Relaxed structures: Si0.0625Ge0.9375/Si0.78125Ge0.21875 on Si0.375Ge0.625(001)

Each layer is strained to the substrate's lattice, and an alloy is one quasirandom cell.

Bulk Si0.78125Ge0.21875, strained in its (001) plane (7 Ge and 25 Si atoms), relaxed in r2SCAN+rVV10:
32
Lattice="7.8743 0 0 0 7.8743 0 0 0 10.8054" pbc="T T T"
Si 0.001 0.008 0.686
Si 7.871 3.927 0.682
Ge 3.941 3.952 0.7
Si 3.936 7.861 0.704
Si 1.961 0.024 2.011
Si 5.913 0 2.032
Si 1.942 3.913 2.036
Si 5.933 3.936 2.057
Si 1.963 1.958 3.369
Si 5.913 1.962 3.376
Ge 1.958 5.917 3.377
Si 5.917 5.912 3.384
Si 3.935 1.941 4.691
Si 0.004 1.961 4.716
Si 3.958 5.933 4.724
Si 7.854 5.913 4.748
Si 0.021 3.931 6.049
Si 3.941 0.011 6.071
Si 7.872 0.007 6.067
Ge 3.915 3.926 6.053
Si 1.96 0.022 7.398
Si 5.915 0.026 7.404
Si 1.94 3.917 7.423
Ge 5.935 3.912 7.431
Si 5.937 1.936 8.779
Si 1.936 1.961 8.757
Ge 1.96 5.914 8.78
Ge 5.913 5.94 8.803
Ge 3.937 1.939 10.106
Si -0.001 1.959 10.134
Si 0.004 5.913 10.181
Si 3.932 5.934 10.155

A superlattice of the two layers (54 Ge and 42 Si atoms), relaxed in r2SCAN:
96
Lattice="7.8743 0 0 0 7.8743 0 0 0 33.2663" pbc="T T T"
Ge 0.023 0.004 0.712
Ge 3.913 0.004 0.697
Ge 3.941 3.932 0.673
Ge 7.87 3.933 0.68
Si 1.97 0 2.109
Ge 5.903 0.005 2.118
Ge 1.971 3.936 2.105
Ge 5.904 3.931 2.114
Ge 1.969 1.941 3.513
Ge 5.905 1.969 3.546
Ge 1.97 5.932 3.513
Ge 5.905 5.905 3.539
Ge 0.007 1.964 4.96
Ge 3.93 1.965 4.96
Ge 0.006 5.91 4.965
Ge 3.932 5.909 4.96
Ge 0.001 0.006 6.4
Ge 3.936 0 6.391
Ge 0.006 3.931 6.393
Ge 3.932 3.936 6.386
Ge 1.974 0.005 7.825
Ge 5.901 0.006 7.824
Ge 1.973 3.932 7.825
Ge 5.901 3.932 7.823
Ge 1.97 5.906 9.241
Ge 5.905 5.91 9.247
Ge 1.997 1.969 9.267
Ge 5.878 1.965 9.273
Ge 0.005 1.965 10.673
Si 3.933 1.964 10.675
Ge 0.005 5.91 10.672
Ge 3.933 5.911 10.673
Ge 0.028 0 12.112
Ge 3.909 0.028 12.092
Ge 0.001 3.938 12.093
Ge 3.937 3.91 12.069
Si 1.971 0.005 13.508
Ge 5.904 0.004 13.505
Ge 1.975 3.932 13.513
Ge 5.9 3.934 13.511
Ge 1.966 1.938 14.922
Ge 5.909 1.965 14.937
Ge 1.971 5.937 14.911
Ge 5.904 5.91 14.935
Ge 3.938 1.941 16.354
Ge 0 1.966 16.37
Ge 0.006 5.909 16.365
Ge 3.932 5.936 16.357
Si 7.869 0.001 17.745
Si 0.002 3.936 17.749
Si 3.943 0.003 17.758
Ge 3.936 3.937 17.757
Si 1.963 0.023 19.056
Si 1.942 3.915 19.096
Si 5.934 3.939 19.109
Si 5.913 7.872 19.087
Si 1.961 1.955 20.422
Si 5.914 1.962 20.428
Ge 1.96 5.92 20.434
Si 5.915 5.912 20.441
Si 3.935 1.94 21.743
Si 0.004 1.962 21.77
Si 3.958 5.934 21.781
Si 7.854 5.913 21.803
Si 3.941 0.012 23.128
Si 7.871 0.008 23.122
Si 0.022 3.931 23.104
Ge 3.914 3.925 23.108
Si 1.96 0.022 24.454
Si 5.915 0.026 24.46
Si 1.939 3.916 24.481
Ge 5.936 3.911 24.488
Si 5.938 1.935 25.837
Si 1.935 1.961 25.815
Ge 1.959 5.914 25.839
Ge 5.914 5.941 25.862
Ge 3.936 1.938 27.165
Si 0 1.958 27.194
Si 0.004 5.914 27.244
Si 3.932 5.935 27.216
Si 7.869 3.925 28.547
Si 0.002 0.01 28.556
Ge 3.942 3.951 28.567
Si 3.934 7.861 28.571
Si 1.963 0.025 29.884
Si 5.911 0.001 29.897
Si 1.94 3.911 29.896
Si 5.935 3.935 29.927
Si 1.963 1.965 31.24
Si 5.911 1.958 31.247
Ge 1.958 5.908 31.242
Si 5.914 5.915 31.249
Si 0.003 1.958 32.577
Si 3.934 1.963 32.565
Si 3.957 5.911 32.583
Si 7.853 5.915 32.602
